Relaxed structures: Fdd2 PtF4(100) on P-3m1 SnS2(0001)

3 cells of PtF4(100) on 7 of SnS2(0001), with [013] along [5-4-10]; the film is strained by +1.1% and +1.0% in the plane and −1.0% along its normal. The learned potential PET-MAD placed the film on the substrate, for up to three pairs of terminations. DFT then relaxed up to 6 Å on each side of the interface, with the rest of the substrate held and the rest of the film rigid, and the same atoms of each slab alone.

The interface (96 F, 24 Pt, 56 S and 28 Sn atoms), relaxed in r2SCAN+rVV10:
204
Lattice="-1.832 9.5192 0 -7.3279 -6.3461 0 0 0 56" pbc="T T F"
S -7.326 -2.113 7.146
S -3.662 -2.113 7.146
S -5.494 1.06 7.146
S -1.83 1.06 7.146
S -7.326 4.234 7.146
S -3.662 4.234 7.146
S -1.83 7.407 7.146
Sn -7.326 -6.343 8.61
Sn -5.494 -3.17 8.61
Sn -7.326 0.003 8.61
Sn -3.662 0.003 8.61
Sn -5.494 3.176 8.61
Sn -1.83 3.176 8.61
Sn -3.662 6.349 8.61
S -7.328 -4.228 10.074
S -5.496 -1.055 10.074
S -1.832 -1.055 10.074
S -7.328 2.118 10.074
S -3.664 2.118 10.074
S -5.496 5.292 10.074
S -1.832 5.292 10.074
S -7.328 -2.115 13.071
S -3.664 -2.115 13.071
S -5.496 1.058 13.071
S -1.832 1.058 13.071
S -7.328 4.231 13.071
S -3.664 4.231 13.071
S -1.832 7.404 13.071
Sn -5.496 -3.173 14.535
Sn -7.328 0 14.535
Sn -3.664 0 14.535
Sn 0 0 14.535
Sn -5.496 3.173 14.535
Sn -1.832 3.173 14.535
Sn -3.664 6.346 14.535
S -7.328 -4.231 15.998
S -5.496 -1.058 15.998
S -1.832 -1.058 15.998
S -7.328 2.115 15.998
S -3.664 2.115 15.998
S -5.496 5.289 15.998
S -1.832 5.289 15.998
S -7.328 -2.115 18.999
S -3.664 -2.115 18.999
S -5.496 1.058 18.999
S -1.832 1.058 18.999
S -7.328 4.231 18.999
S -3.664 4.231 18.999
S -1.832 7.404 18.999
Sn -5.496 -3.173 20.463
Sn -7.328 0 20.463
Sn -3.664 0 20.463
Sn 0 0 20.463
Sn -5.496 3.173 20.463
Sn -1.832 3.173 20.463
Sn -3.664 6.346 20.463
S -7.328 -4.231 21.926
S -5.496 -1.058 21.926
S -1.832 -1.058 21.926
S -7.328 2.115 21.926
S -3.664 2.115 21.926
S -5.496 5.289 21.926
S -1.832 5.289 21.926
S -5.52 -3.12 24.938
S -5.488 3.195 24.905
S -7.342 0.025 24.963
S -3.651 0.031 24.965
S -0.02 0.049 24.977
S -1.816 3.22 24.98
S -3.629 6.403 24.959
Sn -5.488 5.332 26.349
Sn -5.496 -1.016 26.433
Sn -7.329 2.157 26.4
Sn -3.66 2.155 26.416
Sn -7.327 -4.183 26.462
Sn -1.829 -1.014 26.475
Sn -1.828 5.33 26.477
S -7.275 4.281 27.831
S -7.305 -2.064 27.91
S -3.675 -2.106 27.866
S -5.508 1.125 27.854
S -1.838 1.11 27.918
S -3.701 4.257 27.854
S -1.817 7.461 27.909
F -4.403 0.114 30.193
F -2.669 5.523 30.253
F -6.678 -5.092 30.359
F -6.718 2.34 30.513
F -1.048 3.373 30.625
F -2.728 -1.965 30.761
F -5.415 -2.272 30.949
F -3.712 3.1 31.029
F -1.989 8.36 31.202
Pt -4.136 -1.08 31.622
Pt -2.365 4.262 31.614
Pt -7.939 3.195 31.654
F -8.226 -0.707 32.141
F -6.433 4.559 32.128
F -2.757 0.36 32.222
F -5.564 0.034 32.588
F -3.724 5.368 32.654
F -7.337 -5.231 32.835
F -7.31 1.927 33.084
F -1.957 2.98 33.115
F -3.87 -2.334 33.16
Pt -7.219 0.02 33.671
Pt -1.751 1.097 33.743
Pt -5.415 5.285 33.674
F -7.01 -1.734 34.345
F -5.115 3.534 34.317
F -1.508 -0.635 34.463
F -5.2 -3.901 34.823
F -3.405 1.429 34.814
F -1.514 6.694 34.82
F -4.306 -1.065 35.041
F -2.474 4.216 35.048
F -6.142 0.961 35.075
F -0.671 2.053 35.122
F -7.946 3.155 35.053
F -4.32 6.234 35.068
Pt -6.414 -4.873 36.139
Pt -4.582 0.415 36.139
Pt -2.751 5.704 36.139
F -6.704 -3.209 37.272
F -3.972 -2.583 37.295
F -5.809 -0.468 37.266
F -3.046 -0.036 37.297
F -0.313 0.59 37.266
F -7.636 1.648 37.295
F -4.872 2.079 37.272
F -2.14 2.706 37.295
F -6.709 4.195 37.297
F -3.977 4.82 37.266
F -1.214 5.253 37.297
F -3.04 7.368 37.272
Pt -2.749 -1.7 38.426
Pt -6.413 2.531 38.426
Pt -0.917 3.589 38.426
F -6.963 -1.629 39.546
F -1.467 -0.572 39.546
F -5.131 3.659 39.546
F -5.236 -3.716 39.576
F -4.21 -1.099 39.596
F -6.15 1.044 39.559
F -3.404 1.573 39.576
F -0.654 2.102 39.559
F -7.874 3.131 39.596
F -2.378 4.189 39.596
F -4.318 6.333 39.559
F -1.572 6.861 39.576
Pt -5.498 -2.229 40.711
Pt -3.667 3.059 40.711
Pt -1.834 8.348 40.711
F -6.725 -3.112 41.839
F -5.788 -0.565 41.845
F -0.292 0.493 41.845
F -4.893 2.176 41.839
F -3.956 4.724 41.845
F -3.061 7.465 41.839
F -3.962 -2.68 41.87
F -3.056 0.061 41.868
F -7.625 1.551 41.87
F -2.13 2.609 41.87
F -6.72 4.292 41.868
F -1.224 5.35 41.868
Pt -7.329 -0.113 42.999
Pt -1.833 0.944 42.999
Pt -5.497 5.175 42.999
F -5.294 -3.805 44
F -3.462 1.484 44
F -1.63 6.772 44
F -7.111 -1.619 44.08
F -1.615 -0.562 44.08
F -5.279 3.669 44.08
F -6.184 0.906 44.389
F -0.688 1.964 44.389
F -4.352 6.195 44.389
F -4.363 -1.162 44.747
F -8.027 3.068 44.747
F -2.531 4.126 44.747
Pt -6.343 -4.696 45.457
Pt -4.511 0.592 45.457
Pt -2.679 5.881 45.457
F -6.331 -2.79 46.061
F -4.499 2.498 46.061
F -2.667 7.787 46.061
F -8.249 -0.496 46.308
F -2.753 0.562 46.308
F -6.417 4.792 46.308
F -7.3 -5.455 46.977
F -5.468 -0.166 46.977
F -3.636 5.122 46.977
Pt -6.949 -1.548 47.477
Pt -1.453 -0.49 47.477
Pt -5.117 3.74 47.477
F -2.765 -1.767 47.843
F -6.429 2.464 47.843
F -0.933 3.522 47.843
F -5.673 -2.412 48.533
F -3.841 2.877 48.533
F -2.009 8.165 48.533
F -7.457 -0.37 48.851
F -1.961 0.688 48.851
F -5.625 4.919 48.851

The strained slab of Fdd2 PtF4(100) alone (96 F and 24 Pt atoms), relaxed in r2SCAN+rVV10:
120
Lattice="-1.832 9.5192 0 -7.3279 -6.3461 0 0 0 32" pbc="T T F"
F -6.407 -5.091 6.731
F -4.574 0.199 6.731
F -2.745 5.487 6.736
F -2.829 -1.87 7.152
F -6.496 2.358 7.152
F -1 3.418 7.155
F -5.52 -2.209 7.56
F -3.69 3.08 7.564
F -1.859 8.365 7.561
Pt -4.191 -1.02 8.091
Pt -7.858 3.208 8.092
Pt -2.361 4.268 8.096
F -8.247 -0.642 8.641
F -2.751 0.415 8.642
F -6.417 4.642 8.644
F -7.373 -5.194 9.165
F -5.542 0.094 9.162
F -3.711 5.385 9.165
F -3.754 -2.284 9.611
F -7.419 1.947 9.611
F -1.921 3.002 9.612
Pt -7.227 0.047 10.157
Pt -1.73 1.103 10.159
Pt -5.397 5.337 10.157
F -6.989 -1.709 10.83
F -1.492 -0.652 10.831
F -5.16 3.581 10.83
F -5.2 -3.855 11.285
F -3.365 1.433 11.286
F -1.533 6.722 11.287
F -4.301 -1.039 11.516
F -7.963 3.191 11.517
F -2.47 4.247 11.518
F -6.148 0.99 11.556
F -0.651 2.05 11.556
F -4.315 6.276 11.555
Pt -6.409 -4.838 12.601
Pt -4.577 0.451 12.601
Pt -2.745 5.739 12.601
F -6.698 -3.173 13.734
F -5.803 -0.432 13.728
F -0.307 0.625 13.728
F -4.866 2.115 13.734
F -3.971 4.856 13.728
F -3.034 7.404 13.734
F -3.967 -2.547 13.758
F -3.04 0 13.759
F -7.631 1.683 13.758
F -2.135 2.741 13.758
F -6.704 4.231 13.759
F -1.208 5.288 13.759
Pt -2.743 -1.664 14.889
Pt -6.407 2.567 14.889
Pt -0.911 3.624 14.889
F -5.23 -3.68 16.038
F -6.957 -1.594 16.009
F -1.461 -0.536 16.009
F -6.144 1.08 16.021
F -3.398 1.609 16.038
F -0.648 2.138 16.021
F -5.125 3.695 16.009
F -4.312 6.368 16.021
F -1.566 6.897 16.038
F -4.205 -1.064 16.058
F -7.869 3.167 16.058
F -2.373 4.225 16.058
Pt -5.493 -2.193 17.174
Pt -3.661 3.095 17.174
Pt -1.829 8.383 17.174
F -6.719 -3.077 18.301
F -3.956 -2.644 18.332
F -5.782 -0.529 18.307
F -3.051 0.097 18.331
F -0.286 0.529 18.307
F -7.62 1.587 18.332
F -4.887 2.212 18.301
F -2.124 2.644 18.332
F -6.715 4.328 18.331
F -3.95 4.759 18.307
F -1.219 5.385 18.331
F -3.055 7.5 18.301
Pt -7.323 -0.078 19.462
Pt -1.827 0.98 19.462
Pt -5.491 5.211 19.462
F -5.288 -3.769 20.463
F -7.105 -1.584 20.543
F -1.61 -0.526 20.543
F -3.456 1.519 20.463
F -5.274 3.705 20.543
F -1.624 6.808 20.463
F -6.178 0.942 20.851
F -0.682 2 20.851
F -4.346 6.231 20.851
F -4.357 -1.127 21.209
F -8.021 3.104 21.209
F -2.525 4.162 21.209
Pt -6.337 -4.66 21.92
Pt -4.505 0.628 21.92
Pt -2.673 5.916 21.92
F -6.325 -2.755 22.523
F -4.493 2.534 22.523
F -2.661 7.822 22.523
F -8.243 -0.46 22.77
F -2.747 0.597 22.77
F -6.411 4.828 22.77
F -7.295 -5.419 23.44
F -5.463 -0.13 23.44
F -3.631 5.158 23.44
Pt -6.943 -1.512 23.94
Pt -1.448 -0.455 23.94
Pt -5.112 3.776 23.94
F -2.759 -1.731 24.305
F -6.423 2.5 24.305
F -0.927 3.558 24.305
F -5.667 -2.376 24.995
F -3.835 2.912 24.995
F -2.003 8.201 24.995
F -7.451 -0.334 25.314
F -1.955 0.724 25.314
F -5.619 4.954 25.314
